Relaxed structures: Fm-3m BaTe(100) on I41/a AgTcO4(101)

4 cells of BaTe(100) on 3 of AgTcO4(101), with [001] along [11-1]; the film is strained by +4.3% and −4.0% in the plane and +0.2% along its normal. The learned potential PET-MAD placed the film on the substrate, for up to three pairs of terminations. DFT then relaxed up to 6 Å on each side of the interface, with the rest of the substrate held and the rest of the film rigid, and the same atoms of each slab alone.

The interface (30 Ag, 24 Ba, 120 O, 30 Tc and 24 Te atoms), relaxed in r2SCAN+rVV10:
228
Lattice="-2.6133 6.2914 0 -13.0665 -6.2914 0 0 0 56" pbc="T T F"
O -11.635 -2.626 6.704
O -6.408 -2.626 6.704
O -3.795 3.665 6.704
O -12.602 1.432 7.023
O -7.375 1.431 7.023
O -2.149 1.431 7.023
Ag -13.082 -0.782 7.114
Ag -7.855 -0.782 7.114
Ag -2.628 -0.782 7.114
O -12.531 -5.757 7.632
O -9.917 0.535 7.632
O -4.691 0.535 7.632
Tc -10.56 -3.425 7.773
Tc -7.947 2.866 7.773
Tc -2.72 2.866 7.773
O -14.423 -2.399 8.077
O -9.196 -2.399 8.077
O -6.583 3.893 8.077
O -11.649 -1.053 9.029
O -6.423 -1.053 9.029
O -3.81 5.238 9.029
Tc -13.106 -6.075 9.209
Tc -10.493 0.216 9.209
Tc -5.266 0.216 9.209
O -11.342 -3.809 9.268
O -8.728 2.483 9.268
O -3.502 2.483 9.268
O -11.302 1.579 9.902
O -6.075 1.579 9.902
O -0.849 1.579 9.902
O -14.398 -0.294 10.21
O -9.171 -0.294 10.21
O -3.944 -0.294 10.21
Ag -13.134 -2.433 10.385
Ag -7.908 -2.433 10.385
Ag -5.294 3.859 10.385
Ag -10.503 -4.945 11.518
Ag -7.89 1.347 11.518
Ag -2.663 1.347 11.518
O -11.673 -0.729 11.717
O -6.446 -0.729 11.717
O -3.833 5.563 11.717
O -9.723 -2.695 12.069
O -7.11 3.596 12.069
O -1.883 3.596 12.069
O -12.336 -3.541 12.454
O -9.723 2.751 12.454
O -4.497 2.751 12.454
Tc -10.453 -1.307 12.783
Tc -5.227 -1.307 12.783
Tc -2.613 4.984 12.783
O -14.453 -0.125 13.046
O -9.227 -0.125 13.046
O -4 -0.125 13.046
O -11.68 1.199 13.709
O -6.453 1.199 13.709
O -1.227 1.199 13.709
Tc -13.067 -3.91 13.972
Tc -10.453 2.381 13.972
Tc -5.227 2.381 13.972
O -11.183 -1.676 14.3
O -5.957 -1.676 14.3
O -3.343 4.615 14.3
O -13.797 -2.522 14.686
O -8.57 -2.522 14.686
O -5.957 3.77 14.686
O -11.84 -4.486 15.037
O -9.227 1.806 15.037
O -4 1.806 15.037
Ag -13.067 -0.222 15.16
Ag -7.84 -0.222 15.16
Ag -2.613 -0.222 15.16
Ag -10.453 -2.824 16.349
Ag -7.84 3.467 16.349
Ag -2.613 3.467 16.349
O -11.68 1.439 16.472
O -6.453 1.439 16.472
O -1.227 1.439 16.472
O -14.95 -0.524 16.823
O -9.723 -0.524 16.823
O -4.497 -0.524 16.823
O -12.336 -1.37 17.209
O -7.11 -1.37 17.209
O -4.497 4.922 17.209
Tc -13.067 -5.428 17.537
Tc -10.453 0.864 17.537
Tc -5.227 0.864 17.537
O -11.84 -4.245 17.8
O -9.227 2.046 17.8
O -4 2.046 17.8
O -14.293 -2.921 18.463
O -9.067 -2.921 18.463
O -6.453 3.37 18.463
Tc -13.067 -1.739 18.726
Tc -7.84 -1.739 18.726
Tc -5.227 4.552 18.726
O -11.183 0.495 19.055
O -5.957 0.495 19.055
O -0.73 0.495 19.055
O -13.796 -0.351 19.441
O -8.57 -0.351 19.441
O -3.343 -0.351 19.441
O -11.84 -2.315 19.791
O -6.613 -2.315 19.791
O -4 3.977 19.791
Ag -10.453 -4.342 19.915
Ag -7.84 1.949 19.915
Ag -2.613 1.949 19.915
Ag -10.453 -0.653 21.103
Ag -5.227 -0.653 21.103
Ag -2.613 5.638 21.103
O -14.293 -2.681 21.226
O -9.067 -2.681 21.226
O -6.453 3.61 21.226
O -12.336 -4.645 21.577
O -9.723 1.647 21.577
O -4.497 1.647 21.577
O -12.336 0.801 21.963
O -7.11 0.801 21.963
O -1.883 0.801 21.963
Tc -13.067 -3.257 22.292
Tc -7.84 -3.256 22.292
Tc -5.227 3.035 22.292
O -11.84 -2.074 22.555
O -6.613 -2.074 22.555
O -4 4.217 22.555
O -14.293 -0.75 23.218
O -9.067 -0.75 23.218
O -3.84 -0.75 23.218
Tc -13.067 0.432 23.48
Tc -7.84 0.432 23.48
Tc -2.613 0.432 23.48
O -13.797 -3.626 23.809
O -8.57 -3.626 23.809
O -5.957 2.666 23.809
O -11.183 -4.471 24.195
O -8.57 1.82 24.195
O -3.343 1.82 24.195
O -11.839 -0.151 24.547
O -1.401 -0.15 24.568
O -6.608 -0.132 24.55
Ag -10.434 -2.173 24.666
Ag -5.181 -2.181 24.702
Ag -2.64 4.111 24.689
Ag -13.111 -4.789 25.817
Ag -10.431 1.487 25.814
Ag -5.21 1.486 25.9
O -14.29 -0.593 25.98
O -9.057 -0.571 26.014
O -3.87 -0.512 26.115
O -12.308 -2.544 26.341
O -7.028 -2.483 26.251
O -4.479 3.876 26.479
O -9.675 -3.367 26.691
O -6.976 2.814 26.757
O -1.933 2.999 26.773
Tc -13.049 -1.148 27.04
Tc -7.813 -1.163 27.06
Tc -2.612 -1.028 27.176
O -11.813 0.029 27.277
O -6.684 0.091 27.395
O -1.399 0.195 27.362
O -11.698 -4.926 27.846
O -9.234 1.451 27.965
O -3.935 1.543 28.12
Tc -10.467 -3.762 28.173
Tc -7.896 2.537 28.201
Tc -2.688 2.719 28.304
O -8.563 -1.623 28.539
O -13.738 -1.478 28.591
O -5.897 -2.261 28.728
O -3.275 -1.334 28.744
O -11.229 -2.453 28.991
O -3.307 4.163 29.04
O -9.346 -4.438 29.302
Ag -13.015 -6.115 29.355
Ag -10.355 -0.071 29.354
O -1.478 2.119 29.381
O -6.919 1.935 29.5
Ag -5.069 0.025 29.838
Ba -13.502 -2.445 31.211
Ba -4.983 5.141 31.509
Te -12.216 -5.608 31.848
Ba -9.026 -3.658 31.782
Te -3.95 1.898 31.793
Te -5.851 -2.026 31.863
Te -10.479 -0.586 31.967
Ba -7.343 1.028 31.984
Te -13.626 -2.412 35.162
Te -2.473 -0.887 35.212
Ba -3.782 2.266 35.245
Ba -12.341 -5.562 35.277
Te -9.073 -3.869 35.277
Ba -5.78 -2.255 35.332
Ba -10.454 -0.758 35.369
Te -7.173 0.853 35.383
Te -12.333 -5.513 38.792
Ba -9.067 -3.94 38.792
Ba -13.64 -2.367 38.792
Te -5.8 -2.367 38.792
Te -10.373 -0.794 38.792
Ba -2.534 -0.794 38.792
Ba -7.107 0.779 38.792
Te -3.84 2.352 38.792
Ba -12.333 -5.513 42.311
Te -9.067 -3.94 42.311
Te -13.64 -2.367 42.311
Ba -5.8 -2.367 42.311
Ba -10.373 -0.794 42.311
Te -2.534 -0.794 42.311
Te -7.107 0.779 42.311
Ba -3.84 2.352 42.311
Te -12.334 -5.511 45.806
Ba -9.058 -3.937 45.833
Ba -13.631 -2.365 45.833
Te -5.8 -2.365 45.806
Te -10.374 -0.792 45.806
Ba -2.525 -0.792 45.833
Ba -7.098 0.781 45.833
Te -3.84 2.354 45.806
Ba -12.324 -5.514 49.228
Ba -5.791 -2.368 49.228
Ba -10.364 -0.795 49.228
Ba -3.831 2.35 49.228
Te -9.059 -3.938 49.317
Te -13.632 -2.365 49.317
Te -2.526 -0.792 49.317
Te -7.099 0.781 49.317

The strained slab of Fm-3m BaTe(100) alone (24 Ba and 24 Te atoms), relaxed in r2SCAN+rVV10:
48
Lattice="-2.6133 6.2914 0 -13.0665 -6.2914 0 0 0 30.72" pbc="T T F"
Te -12.319 -5.516 6.595
Te -5.786 -2.37 6.595
Te -10.359 -0.797 6.595
Te -3.826 2.348 6.595
Ba -9.051 -3.946 6.684
Ba -13.625 -2.373 6.684
Ba -2.518 -0.8 6.684
Ba -7.091 0.773 6.684
Ba -12.322 -5.517 10.078
Te -9.055 -3.941 10.105
Te -13.629 -2.368 10.105
Ba -5.788 -2.371 10.078
Ba -10.362 -0.798 10.078
Te -2.522 -0.795 10.105
Te -7.095 0.778 10.105
Ba -3.829 2.347 10.078
Te -12.325 -5.516 13.6
Ba -9.058 -3.943 13.6
Ba -13.631 -2.371 13.6
Te -5.791 -2.371 13.6
Te -10.365 -0.798 13.6
Ba -2.525 -0.798 13.6
Ba -7.098 0.775 13.6
Te -3.831 2.348 13.6
Ba -12.325 -5.516 17.119
Te -9.058 -3.943 17.119
Te -13.631 -2.371 17.119
Ba -5.791 -2.371 17.119
Ba -10.365 -0.798 17.119
Te -2.525 -0.798 17.119
Te -7.098 0.775 17.119
Ba -3.831 2.348 17.119
Te -12.325 -5.514 20.614
Ba -9.049 -3.941 20.641
Ba -13.622 -2.368 20.641
Te -5.792 -2.368 20.614
Te -10.365 -0.796 20.614
Ba -2.516 -0.795 20.641
Ba -7.089 0.777 20.641
Te -3.832 2.35 20.614
Ba -12.315 -5.517 24.035
Ba -5.782 -2.372 24.035
Ba -10.355 -0.799 24.035
Ba -3.822 2.347 24.035
Te -9.05 -3.941 24.125
Te -13.623 -2.368 24.125
Te -2.517 -0.795 24.125
Te -7.09 0.777 24.125

The interface (30 Ag, 24 Ba, 120 O, 30 Tc and 24 Te atoms), relaxed in r2SCAN+rVV10:
228
Lattice="-2.6133 6.2914 0 -13.0665 -6.2914 0 0 0 60.48" pbc="T T F"
O -12.61 -5.557 7.441
O -9.997 0.735 7.441
O -4.77 0.735 7.441
O -11.706 -0.993 8.763
O -6.479 -0.993 8.763
O -3.866 5.299 8.763
Tc -10.586 0.298 8.949
Tc -5.359 0.298 8.949
Tc -0.133 0.298 8.949
O -11.332 1.703 9.685
O -6.105 1.703 9.685
O -0.878 1.703 9.685
O -14.459 -0.209 9.927
O -9.233 -0.209 9.927
O -4.006 -0.209 9.927
Ag -13.154 -2.316 10.127
Ag -7.927 -2.316 10.127
Ag -5.314 3.975 10.127
Ag -10.487 -4.957 11.313
Ag -7.874 1.335 11.313
Ag -2.647 1.335 11.313
O -11.706 -0.719 11.494
O -6.479 -0.719 11.494
O -3.866 5.572 11.494
O -9.736 -2.673 11.785
O -7.123 3.619 11.785
O -1.896 3.619 11.785
O -12.328 -3.536 12.203
O -9.715 2.755 12.203
O -4.488 2.755 12.203
Tc -10.47 -1.3 12.539
Tc -5.244 -1.3 12.539
Tc -2.631 4.992 12.539
O -14.465 -0.12 12.792
O -9.239 -0.12 12.792
O -4.012 -0.12 12.792
O -11.681 1.218 13.463
O -6.454 1.218 13.463
O -1.227 1.218 13.463
Tc -13.058 -3.903 13.728
Tc -10.445 2.388 13.728
Tc -5.218 2.388 13.728
O -11.183 -1.676 14.068
O -5.957 -1.676 14.068
O -3.343 4.615 14.068
O -13.797 -2.522 14.454
O -8.57 -2.522 14.454
O -5.957 3.77 14.454
O -11.84 -4.486 14.805
O -9.227 1.806 14.805
O -4 1.806 14.805
Ag -13.067 -0.222 14.928
Ag -7.84 -0.222 14.928
Ag -2.613 -0.222 14.928
Ag -10.453 -2.824 16.117
Ag -7.84 3.467 16.117
Ag -2.613 3.467 16.117
O -11.68 1.439 16.24
O -6.453 1.439 16.24
O -1.227 1.439 16.24
O -14.95 -0.524 16.591
O -9.723 -0.524 16.591
O -4.497 -0.524 16.591
O -12.336 -1.37 16.977
O -7.11 -1.37 16.977
O -4.497 4.922 16.977
Tc -13.067 -5.428 17.305
Tc -10.453 0.864 17.305
Tc -5.227 0.864 17.305
O -11.84 -4.245 17.568
O -9.227 2.046 17.568
O -4 2.046 17.568
O -14.293 -2.921 18.231
O -9.067 -2.921 18.231
O -6.453 3.37 18.231
Tc -13.067 -1.739 18.494
Tc -7.84 -1.739 18.494
Tc -5.227 4.552 18.494
O -11.183 0.495 18.822
O -5.957 0.495 18.822
O -0.73 0.495 18.822
O -13.796 -0.351 19.208
O -8.57 -0.351 19.208
O -3.343 -0.351 19.208
O -11.84 -2.315 19.559
O -6.613 -2.315 19.559
O -4 3.977 19.559
Ag -10.453 -4.342 19.682
Ag -7.84 1.949 19.682
Ag -2.613 1.949 19.682
Ag -10.453 -0.653 20.871
Ag -5.227 -0.653 20.871
Ag -2.613 5.638 20.871
O -14.293 -2.681 20.994
O -9.067 -2.681 20.994
O -6.453 3.61 20.994
O -12.336 -4.645 21.345
O -9.723 1.647 21.345
O -4.497 1.647 21.345
O -12.336 0.801 21.731
O -7.11 0.801 21.731
O -1.883 0.801 21.731
Tc -13.067 -3.257 22.06
Tc -7.84 -3.256 22.06
Tc -5.227 3.035 22.06
O -11.84 -2.074 22.322
O -6.613 -2.074 22.322
O -4 4.217 22.322
O -14.293 -0.75 22.985
O -9.067 -0.75 22.985
O -3.84 -0.75 22.985
Tc -13.067 0.432 23.248
Tc -7.84 0.432 23.248
Tc -2.613 0.432 23.248
O -13.797 -3.626 23.577
O -8.57 -3.626 23.577
O -5.957 2.666 23.577
O -11.183 -4.471 23.963
O -8.57 1.82 23.963
O -3.343 1.82 23.963
O -11.84 -0.144 24.314
O -6.613 -0.144 24.314
O -1.387 -0.144 24.314
Ag -10.453 -2.171 24.437
Ag -5.227 -2.171 24.437
Ag -2.613 4.12 24.437
Ag -13.067 -4.774 25.625
Ag -10.453 1.517 25.625
Ag -5.227 1.517 25.625
O -14.293 -0.51 25.749
O -9.067 -0.51 25.749
O -3.84 -0.51 25.749
O -12.336 -2.474 26.099
O -7.11 -2.474 26.099
O -4.497 3.818 26.099
O -9.704 -3.362 26.457
O -7.095 2.935 26.518
O -1.846 2.935 26.619
Tc -13.081 -1.092 26.826
Tc -7.839 -1.085 26.814
Tc -2.623 -1.096 26.829
O -11.862 0.101 27.089
O -6.604 0.098 27.087
O -1.394 0.084 27.137
O -11.728 -4.838 27.745
O -9.083 1.401 27.749
O -3.809 1.398 27.871
Tc -10.456 -3.693 27.974
Tc -7.835 2.561 28.031
Tc -2.577 2.575 28.14
O -8.567 -1.461 28.343
O -3.364 -1.505 28.341
O -13.836 -1.429 28.36
O -11.152 -2.272 28.691
O -5.975 -2.361 28.784
O -3.366 3.944 28.851
O -9.264 -4.282 29.084
Ag -5.254 -0.115 29.1
Ag -10.424 -0.02 29.127
O -6.641 1.964 29.145
Ag -0.05 -0.011 29.21
O -1.391 2.041 29.297
Ag -12.925 -2.609 30.249
Ag -7.79 -2.719 30.348
Ag -5.184 3.367 30.37
O -11.749 -4.68 30.594
O -9.116 1.423 30.641
O -12.232 -0.324 30.73
O -6.981 -0.458 30.781
O -4.056 1.039 30.776
O -1.779 -0.651 30.871
Tc -12.964 1.068 31.482
Tc -7.769 0.867 31.587
O -9.24 -3.947 31.758
Tc -2.938 0.226 31.821
O -6.694 2.162 31.955
O -3.777 -0.908 32.788
O -2.163 1.4 32.798
O -8.388 0.237 33.044
O -13.533 0.537 32.997
Ba -6.716 3.919 35.172
Te -11.932 -2.415 35.427
Ba -2.09 2.272 35.401
Ba -8.703 -0.808 35.474
Te -5.413 0.779 35.483
Te -9.997 2.362 35.454
Te -3.43 5.388 35.474
Ba -13.244 0.726 35.592
Ba -11.937 -2.422 38.948
Ba -5.395 0.74 38.925
Ba -9.945 2.331 38.939
Te -6.712 3.883 38.897
Ba -3.466 5.414 38.936
Te -8.678 -0.83 38.98
Te -13.238 0.726 39.033
Te -2.116 2.286 38.955
Te -11.933 -2.417 42.463
Ba -8.666 -0.844 42.463
Ba -13.24 0.729 42.463
Te -5.4 0.729 42.463
Te -9.973 2.302 42.463
Ba -2.133 2.302 42.463
Ba -6.706 3.875 42.463
Te -3.44 5.448 42.463
Ba -11.933 -2.417 45.982
Te -8.666 -0.844 45.982
Te -13.24 0.729 45.982
Ba -5.4 0.729 45.982
Ba -9.973 2.302 45.982
Te -2.133 2.302 45.982
Te -6.706 3.875 45.982
Ba -3.44 5.448 45.982
Te -11.933 -2.414 49.477
Ba -8.657 -0.841 49.504
Ba -13.231 0.732 49.504
Te -5.4 0.731 49.477
Te -9.973 2.304 49.477
Ba -2.124 2.304 49.504
Ba -6.697 3.877 49.504
Te -3.44 5.45 49.477
Ba -11.924 -2.417 52.898
Ba -5.391 0.728 52.898
Ba -9.964 2.301 52.898
Ba -3.431 5.447 52.898
Te -8.658 -0.841 52.988
Te -13.232 0.731 52.988
Te -2.125 2.304 52.988
Te -6.698 3.877 52.988
